Relaxed surfaces of La3AgSb2Te2 (Cc)

Miller indices refer to the conventional cell with roughly a = 9.9 Å, b = 14.0 Å, c = 8.6 Å, beta = 125.3°. A slab's termination, or an adsorbate's site, needn't be the most stable one. Unless it was free, the lattice is the bulk crystal's, which may come from another functional.

A (010) slab (4 Ag, 12 La, 8 Sb and 8 Te atoms), relaxed in r2SCAN+rVV10:
32
Lattice="8.5321 0 0 -2.7866 8.0792 0 0 0 29.7181" pbc="T T F"
Te 0.277 5.741 7.668
Te 6.334 2.579 9.025
La 2.372 7.666 9.039
La 6.328 5.806 9.574
Sb 3.288 4.529 10.2
Ag 0.736 5.468 10.464
La 0.69 2.363 10.612
Sb 0.103 8.077 11.276
Sb 4.51 8.011 11.411
La 5.008 2.332 12.102
Ag 4.942 5.445 12.277
Sb -0.962 4.555 12.472
La 2.08 6.128 13.212
Te 1.906 2.659 13.738
La -1.997 7.634 14.024
Te 6.194 0.783 14.737
Te 4.8 4.823 14.981
La -0.604 3.594 15.694
Te 0.513 6.698 15.98
La 3.473 2.089 16.506
Sb 0.432 0.516 17.246
Ag 6.335 1.406 17.441
La 3.615 6.372 17.617
Sb 5.903 3.971 18.307
Sb 1.496 4.038 18.442
La -0.704 6.402 19.106
Ag 2.129 1.428 19.254
Sb 4.681 0.49 19.518
La 7.721 1.767 20.145
La 3.765 3.626 20.68
Te 4.94 6.619 20.693
Te 1.67 1.702 22.05

A (010) slab (4 Ag, 12 La, 8 Sb and 8 Te atoms), relaxed in r2SCAN+rVV10:
32
Lattice="8.5321 0 0 -2.7866 8.0792 0 0 0 29.4537" pbc="T T F"
Te 4.826 4.318 7.744
La -0.73 3.959 8.907
Te 0.751 6.849 8.883
La 3.513 2.029 9.482
Sb 0.398 0.573 9.819
La 3.744 6.277 10.248
Ag 6.476 1.454 10.505
Sb 1.555 4.09 11.249
Sb 5.807 4.033 11.404
Ag 1.953 1.501 12.046
La -0.619 6.499 12.018
Sb 4.625 0.584 12.375
La 7.684 2.131 13.226
Te 4.715 6.757 13.506
La 3.59 3.647 13.872
Te 0.483 4.878 14.67
Te 1.876 0.839 14.783
La 2.197 7.686 15.581
Te 6.108 2.717 15.947
La 6.291 6.17 16.228
Sb 3.232 4.624 17.079
La 0.774 2.459 17.435
Ag 0.559 5.54 17.408
Sb 4.413 8.073 18.05
Sb 2.948 0.05 18.205
Ag 5.083 5.494 18.949
La 5.137 2.238 19.206
Sb -0.995 4.612 19.635
La 2.119 6.069 19.972
La -2.123 7.999 20.547
Te 2.144 2.81 20.57
Te 6.219 0.279 21.71

A (021) slab (6 Ag, 18 La, 12 Sb and 12 Te atoms), relaxed in r2SCAN+rVV10 with the first 20 atoms held:
48
Lattice="9.8473 0 0 -0.0122 9.9139 0 0 0 30.4797" pbc="T T F"
Te 5.729 9.209 12.744
Te 4.107 5.758 12.812
La 4.936 2.587 13.24
Ag 0.009 7.412 13.218
Sb 1.652 1.707 13.723
Te 8.171 3.279 13.673
La 8.6 0.107 14.499
La 1.346 4.842 14.502
Ag 3.642 9.888 14.501
Te 8.093 6.728 15.299
Sb 1.678 8.114 15.298
La 4.926 7.319 15.839
Sb 4.149 4.183 16.139
Sb 5.729 0.677 16.177
La 7.363 3.724 16.775
La 2.28 1.245 16.937
Te 9.023 0.795 17.736
Te 0.797 4.246 17.667
Ag 4.924 2.449 18.141
La -0.008 7.538 18.163
Te 1.07 4.228 7.918
Ag 6.275 4.317 7.942
Sb 6.823 6.868 8.645
La 0.27 7.29 8.608
Te 3.297 8.103 8.812
Ag 8.618 4.783 9.457
La 3.709 4.937 9.677
La 5.975 9.83 9.68
Sb 6.661 3.026 10.313
Te 3.297 1.701 10.399
La 0.183 2.404 10.932
Sb 9.04 9.201 11.108
Sb 0.786 5.608 11.311
La 2.427 8.741 11.843
La 7.266 6.14 11.926
Te 3.179 8.184 18.55
Sb 6.62 6.733 18.627
Ag 8.581 4.927 19.36
La 3.795 5.101 19.643
La 6.077 9.779 19.617
Te 3.103 1.667 20.289
Sb 6.607 3.225 20.327
La 9.795 2.358 20.422
Sb 0.837 5.557 21.213
Sb 8.85 9.305 21.272
La 2.025 8.543 21.465
La 7.598 6.46 21.717
Te 4.714 7.354 22.278

A (20-1) slab (6 Ag, 18 La, 12 Sb and 12 Te atoms), relaxed in r2SCAN+rVV10 with the first 20 atoms held:
48
Lattice="9.8473 0 0 0.028 9.8472 0 0 0 30.4451" pbc="T T F"
La 2.514 8.482 12.12
Te 5.681 9.022 12.711
Sb 4.144 5.674 12.777
La 4.771 2.459 13.235
Te 1.667 1.66 13.684
Sb 8.221 3.218 13.804
La 1.244 4.896 14.376
Ag 6.146 4.893 14.509
La 8.781 9.816 14.598
Te 8.233 6.65 15.19
Sb 1.738 8.179 15.255
La 4.951 7.541 15.714
Te 5.731 0.796 16.162
Sb 4.182 4.094 16.282
La 2.496 1.228 16.855
Ag 2.513 6.174 16.987
La 7.43 3.553 17.077
Sb 9.059 0.744 17.734
Te 0.75 4.092 17.668
La 9.715 7.376 18.192
Sb 8.944 0.819 8.031
Ag 1.723 0.43 8.595
La 9.833 7.684 8.7
Te 6.803 6.706 8.821
Sb 3.232 8.008 8.905
La 6.074 9.834 9.458
La 4.123 5.041 9.695
Te 3.341 1.94 10.261
Sb 6.794 3.286 10.283
La 0.048 2.379 10.736
Te 0.871 5.55 11.13
Sb 9.21 9.02 11.492
La 7.551 6.114 11.879
Ag 7.381 1.239 12.053
Te 6.63 6.61 18.696
Sb 3.352 8.061 18.774
La 6.116 0.012 19.392
Ag 1.268 9.776 19.393
La 3.875 4.723 19.474
Te 3.228 1.672 20.365
La 9.81 2.551 20.438
Sb 6.72 3.4 20.593
Te 1.069 5.514 21.353
Sb 9.307 9.192 21.448
La 7.745 6.381 21.632
La 2.559 8.34 21.781
Ag 7.23 1.113 22.036
Te 5.606 8.574 22.561

A (110) slab (4 Ag, 12 La, 8 Sb and 8 Te atoms), relaxed in r2SCAN+rVV10 with the first 12 atoms held:
32
Lattice="8.5321 0 0 2.8728 8.0585 0 0 0 28.8567" pbc="T T F"
Sb 3.299 1.323 11.945
Ag 4.998 3.499 12.088
La 2.085 4.685 12.083
Te 9.033 7.366 12.967
Sb 7.565 3.263 13.068
La 0.75 0.5 14.012
Te 4.789 5.507 14.046
La 5.016 1.879 14.811
Te 1.894 3.379 15.325
La 7.915 5.569 15.506
Sb 10.062 8.037 16.436
Sb 2.923 0.035 16.469
La 10.529 5.757 8.182
Te 7.835 7.547 8.195
La 2.617 1.606 8.856
Sb 8.58 3.705 9.211
Sb 4.499 4.062 9.268
La 6.367 1.439 10.354
Te 3.423 7.436 10.394
La 6.564 6.042 11.044
Ag 0.744 2.07 11.307
Te 6.191 3.367 17.368
La 3.356 5.492 17.421
Ag 6.368 6.053 18.12
La 0.731 1.939 18.405
La 4.987 0.588 18.982
Sb 8.902 5.277 18.971
Te 3.3 3.207 19.88
Ag 10.715 7.092 19.909
Sb 4.907 7.275 20.112
La 6.144 4.329 20.604
Te 7.303 1.488 21.068

A (22-1) slab (6 Ag, 18 La, 12 Sb and 12 Te atoms), relaxed in r2SCAN+rVV10 with the first 20 atoms held:
48
Lattice="8.5553 0 0 0.014 13.9063 0 0 0 27.6498" pbc="T T F"
Te 0.497 4.576 11.75
Ag 3.649 7.824 11.716
Te 1.926 0 11.924
Sb 4.73 2.384 11.86
Sb 6.269 7.001 12.029
Ag 6.441 4.349 12.769
La 7.971 1.629 13.158
La 3.51 5.105 13.291
La 0.72 11.317 13.639
Te 1.828 8.056 13.846
La 5.169 9.678 13.787
Sb 6.229 12.816 13.843
La 3.534 0.889 14.672
La 7.901 6.203 14.884
Te 1.517 3.482 15.258
Sb 5.875 3.529 15.348
Ag 6.514 0.877 15.756
Te 3.376 11.535 15.79
Sb 7.609 9.343 15.9
Te 4.805 6.959 15.964
Ag 3.802 11.736 7.721
Te 7.572 6.698 7.946
Sb 3.506 0.427 8.122
Sb 2.337 9.566 8.257
La 5.231 8.412 9.179
La 1.058 12.444 9.291
Te 7.71 1.257 9.637
La 6.342 4.369 9.684
Sb 3.373 5.757 9.739
La 2.226 2.622 9.85
La 0.702 7.743 10.47
La 5.109 13.265 10.749
Te 7.294 10.568 10.853
Sb 3.044 10.499 11.064
Sb 0.572 0.177 16.466
Ag 0.664 11.327 16.792
La 2.242 8.649 17.035
La 6.292 11.956 17.355
La 3.687 4.343 17.581
La 7.774 3.122 17.834
Te 4.755 1.018 18.075
Sb 0.872 5.92 18.101
La 6.606 7.868 18.598
La 2.508 12.645 18.766
Te 4.33 10.039 19.249
Sb 0.07 10.666 19.489
Te 5.863 4.928 19.707
Ag 0.955 8.118 19.794

A (100) slab (6 Ag, 18 La, 12 Sb and 12 Te atoms), relaxed in r2SCAN+rVV10 with the first 16 atoms held:
48
Lattice="8.5321 0 0 0 13.9459 0 0 0 27.238" pbc="T T F"
Sb 4.317 6.941 11.86
Sb 0.05 7.005 11.86
La 2.17 4.338 12.292
La 6.436 9.608 12.292
Te 4.681 2.353 13.234
Te 0.414 11.593 13.234
La 7.803 0.797 13.54
La 3.537 13.149 13.54
La 6.264 5.115 13.813
La 1.998 8.831 13.813
Ag 0.646 6.139 14.412
Ag 4.912 7.807 14.412
Te 0.436 3.42 15.1
Te 4.703 10.526 15.1
Sb 3.213 5.852 15.378
Sb 7.479 8.094 15.378
Sb 7.201 0.268 7.786
Sb 2.935 13.677 7.786
La 1.083 2.199 8.409
La 5.349 11.747 8.409
Te 3.328 4.677 8.952
Te 7.595 9.269 8.952
La 6.315 6.282 9.655
La 2.049 7.664 9.655
La 4.868 1.85 9.799
La 0.602 12.096 9.799
Ag 7.757 0.78 10.444
Ag 3.491 13.166 10.444
Te 7.575 3.628 10.846
Te 3.309 10.318 10.846
Sb 1.801 1.13 11.435
Sb 6.067 12.816 11.435
Sb 1.474 0.02 16.049
Sb 5.74 13.926 16.049
La 3.635 2.686 16.425
La 7.901 11.259 16.425
Te 6.166 4.808 17.385
La 0.622 6.099 17.448
La 4.888 7.847 17.448
Te 1.9 9.138 17.385
La 7.865 1.88 17.824
La 3.599 12.065 17.824
Ag 2.308 1.031 18.935
Ag 6.574 12.915 18.935
Sb 4.98 1.109 18.987
Sb 0.714 12.837 18.987
Te 1.74 3.722 19.069
Te 6.007 10.224 19.069

A (100) slab (6 Ag, 18 La, 12 Sb and 12 Te atoms), relaxed in r2SCAN+rVV10 with the first 16 atoms held:
48
Lattice="8.5321 0 0 0 13.9459 0 0 0 27.238" pbc="T T F"
Sb 4.317 6.941 11.86
Sb 0.05 7.005 11.86
La 2.17 4.338 12.292
La 6.436 9.608 12.292
Te 4.681 2.353 13.234
Te 0.414 11.593 13.234
La 7.803 0.797 13.54
La 3.537 13.149 13.54
La 6.264 5.115 13.813
La 1.998 8.831 13.813
Ag 0.646 6.139 14.412
Ag 4.912 7.807 14.412
Te 0.436 3.42 15.1
Te 4.703 10.526 15.1
Sb 3.213 5.852 15.378
Sb 7.479 8.094 15.378
Sb 7.194 0.279 7.774
Sb 2.928 13.667 7.774
La 1.092 2.197 8.396
La 5.358 11.749 8.396
Te 3.327 4.675 8.947
Te 7.593 9.27 8.947
La 6.32 6.286 9.658
La 2.054 7.659 9.658
La 4.872 1.85 9.796
La 0.606 12.096 9.796
Ag 7.76 0.782 10.434
Ag 3.494 13.164 10.434
Te 7.577 3.618 10.842
Te 3.311 10.327 10.842
Sb 1.803 1.129 11.418
Sb 6.069 12.817 11.418
Sb 1.482 0.021 16.028
Sb 5.748 13.925 16.028
La 3.632 2.673 16.431
La 7.898 11.273 16.431
Te 6.167 4.805 17.392
La 0.621 6.104 17.45
La 4.887 7.842 17.45
Te 1.901 9.141 17.392
La 7.884 1.878 17.821
La 3.618 12.068 17.821
Ag 2.332 1.039 19.029
Sb 5.004 1.092 18.972
Sb 0.738 12.854 18.972
Ag 6.598 12.907 19.029
Te 1.75 3.728 19.069
Te 6.016 10.218 19.069

A (130) slab (6 Ag, 18 La, 12 Sb and 12 Te atoms), relaxed in r2SCAN+rVV10 with the first 21 atoms held:
48
Lattice="8.5321 0 0 0.0862 13.9816 0 0 0 27.6839" pbc="T T F"
Ag 6.477 11.389 11.689
Te 4.767 3.519 11.849
Te 7.662 6.002 11.805
Te 3.373 8.152 11.8
Sb 0.512 10.408 11.923
La 2.256 5.325 13.101
Ag 2.211 12.221 13.136
La 6.496 8.662 13.302
La 3.649 0.974 13.639
Te 0.523 2.434 13.705
La 7.83 13.251 13.724
Sb 4.778 11.526 13.866
La 6.351 4.395 14.533
La 2.23 9.456 14.683
Sb 4.403 6.998 15.141
Sb 0.137 7.031 15.197
Ag 0.732 4.386 15.719
Te 6.16 1.149 15.83
Te 2.002 12.981 15.835
Te 7.64 10.498 15.879
Sb 3.299 3.406 15.952
Te 2.001 10.23 7.941
Sb 6.095 3.673 7.965
Ag 8.408 4.88 8.234
La 3.835 2.015 9.298
La 8.336 12.082 9.283
Te 6.325 9.364 9.495
Sb 2.125 4.796 9.641
La 5.111 6.093 9.787
La 0.832 7.919 9.813
La 3.605 11.243 10.51
La 7.902 2.704 10.661
Sb 6.003 13.96 10.73
Sb 1.675 0.104 10.866
La 5.063 12.385 17.036
Ag 4.984 5.197 17.203
La 0.546 1.574 17.393
La 6.527 7.809 17.667
Sb 7.612 4.489 17.924
La 1.985 6.486 17.941
Te 3.661 9.521 17.899
La 0.756 11.505 18.534
La 5.035 2.363 18.708
Sb 2.83 0.053 19.147
Sb 7.123 13.68 19.114
Te 0.196 8.582 19.69
Te 4.197 5.358 19.845
Ag 3.799 11.591 19.809

A (31-1) slab (8 Ag, 24 La, 16 Sb and 16 Te atoms), relaxed in r2SCAN+rVV10 with the first 28 atoms held:
64
Lattice="9.8473 0 0 4.8756 15.5746 0 0 0 27.2319" pbc="T T F"
La 1.358 0.747 11.362
Sb 11.509 11.875 11.646
Ag 9.84 9.679 11.652
La 7.195 8.156 12.412
Sb 4.161 2.09 12.507
La 4.91 12.135 12.571
Te 13.059 15.04 12.582
La 3.668 5.482 12.718
Sb 10.645 7.255 12.709
Ag 8.57 5.443 12.844
Te 10.657 3.56 12.931
Te 8.077 11.436 12.961
La 7.375 2.548 13.144
Te 4.091 8.771 13.092
La 9.823 14.41 13.101
Sb 6.539 14.588 14.088
La 11.177 10.082 14.496
Ag 4.937 3.44 14.786
Sb 6.606 5.635 14.78
La 2.292 1.916 15.546
Sb 4.133 11.426 15.641
La 9.854 5.896 15.705
Te 8.155 8.8 15.716
Sb 5.741 1.015 15.843
La 13.488 14.817 15.852
Ag 8.542 14.778 15.978
Te 3.174 5.197 16.095
Te 10.629 12.895 16.065
Sb 11.302 11.498 7.903
Ag 0.557 0.355 8.386
Ag 4.052 11.669 8.47
Sb 1.893 2.675 8.613
La 6.243 7.217 8.648
Sb 9.09 8.219 9.325
Te 3.331 5.973 9.392
La 12.288 14.202 9.536
La 4.86 2.794 9.558
La 8.614 11.775 9.598
Sb 5.684 13.525 9.582
Te 8.041 1.997 9.814
La 12.245 9.095 9.946
La 9.994 4.943 9.996
Te 5.663 9.888 9.96
Te 9.182 15.029 9.98
Sb 6.579 5.216 10.982
Te 9.039 2.536 16.207
La 4.901 8.21 16.243
La 7.226 11.936 16.429
Sb 11.418 8.392 17.544
La 6.352 3.955 17.584
Sb 6.585 15.025 17.834
La 12.29 11.406 18.397
La 9.732 15.017 18.712
Ag 5.114 13.01 18.8
La 8.365 8.596 18.903
Sb 9.209 5.07 19.015
La 10.097 1.89 19.097
Te 3.511 2.577 19.131
La 2.483 5.619 19.093
Sb 5.723 10.418 19.14
Ag 3.737 8.621 19.166
Te 5.639 6.585 19.287
Te 12.867 14.885 19.319
Te 9.236 11.799 19.395

A (13-1) slab (6 Ag, 18 La, 12 Sb and 12 Te atoms), relaxed in r2SCAN+rVV10 with the first 20 atoms held:
48
Lattice="8.5462 0 0 -0.1001 13.9643 0 0 0 27.6436" pbc="T T F"
Sb 3.907 1.06 11.848
Sb 7.995 12.852 11.768
Te 6.631 3.483 11.873
Sb 2.416 10.411 11.919
Ag 2.056 13.051 12.654
La 0.649 1.833 13.149
La 5.057 12.152 13.128
Ag 0.665 8.724 13.222
La 7.695 5.996 13.613
Te 2.358 4.615 13.838
La 3.666 7.863 13.762
Sb 6.604 9.39 13.838
La 4.923 2.684 14.625
La 0.54 11.346 14.819
Te 7.011 0.013 15.105
Te 2.738 0.079 15.22
Sb 5.213 5.864 15.796
Sb 8.18 3.422 15.947
Sb 1.025 8.036 15.875
Te 3.749 10.459 15.9
Ag 4.761 5.927 7.68
Sb 6.348 8.095 7.823
Sb 5.283 3.284 7.914
Te 1.166 10.592 7.985
Ag 2.903 2.192 8.17
La 7.4 5.317 9.276
La 3.621 8.981 9.278
La 2.03 13.099 9.647
Sb 0.758 2.421 9.714
Te 5.125 11.823 9.67
La 6.42 0.941 9.805
La 7.737 9.706 10.351
La 3.469 4.122 10.727
Te 1.209 6.93 10.903
Te 5.393 6.878 11.297
Ag 7.866 6.053 16.656
La 6.332 8.744 17.087
La 2.31 5.293 17.165
Ag 6.37 1.94 17.361
La 4.766 13.01 17.538
La 0.967 0.538 17.757
Te 7.723 11.521 17.951
Sb 3.787 2.428 18.085
La 1.879 9.619 18.553
La 5.95 4.806 18.724
Te 4.076 7.318 19.186
Te 8.386 6.866 19.283
Sb 2.54 12.526 19.532

A (041) slab (8 Ag, 24 La, 16 Sb and 16 Te atoms), relaxed in r2SCAN+rVV10 with the first 26 atoms held:
64
Lattice="9.9139 0 0 -4.9327 15.5566 0 0 0 27.1898" pbc="T T F"
La -1.242 9.972 11.216
Ag -2.443 12.863 11.521
Sb 3.264 14.575 11.482
Ag 0.018 1.162 11.588
La 0.129 14.535 12.317
Te 5.668 8.8 12.377
La 2.589 2.8 12.451
Sb -0.682 3.661 12.52
Te 1.688 11.404 12.488
La 6.187 5.404 12.57
Sb 5.724 2.155 12.983
Te -0.796 7.279 12.957
Sb -3.143 15.106 12.966
La 2.376 8.197 13.101
La 4.861 12.068 13.137
Te -1.761 11.849 14.053
La 8.659 0.631 14.333
Ag 7.459 3.522 14.638
Sb 3.252 5.234 14.599
Ag 4.987 7.378 14.704
La 0.117 5.194 15.434
Te 0.724 15.016 15.493
Te 1.676 2.063 15.604
La -2.356 9.016 15.568
Sb 4.287 9.877 15.637
La 1.242 11.62 15.686
Te 3.399 15.106 7.834
Ag 2.187 6.792 7.867
Sb -0.834 8.238 8.296
Ag -2.214 10.596 8.375
La 3.663 4.002 8.534
Te 0.737 2.721 9.187
Te 6.625 5.172 9.219
La 2.405 12.437 9.34
Sb -0.782 12.898 9.345
La 4.736 8.21 9.373
La -3.705 14.747 9.405
Sb 1.587 9.086 9.703
Te 4.193 1.169 9.819
Sb 5.49 11.431 9.799
La 7.388 1.892 9.988
La 0.025 5.831 10.107
Te 3.219 5.713 11.071
Sb 6.787 5.809 15.943
Te 4.163 13.459 15.975
Sb 0.8 8.374 16.142
La 4.889 2.599 16.298
La -2.475 14.429 16.318
Te 8.162 2.432 17.274
La 3.591 6.763 17.439
Sb -1.76 11.498 17.53
Ag 2.587 9.772 17.779
La 2.442 14.962 18.31
La 5.134 11.62 18.508
Sb 4.292 0.451 18.813
La 1.583 2.132 18.806
Te 0.582 5.623 18.822
Ag -0.218 13.284 18.812
La 7.301 5.195 18.882
Te 6.443 8.266 18.948
La -0.28 9.261 19.048
Te 4.325 4.152 19.144
Sb -4.318 14.744 19.16
Sb 1.969 11.691 19.539
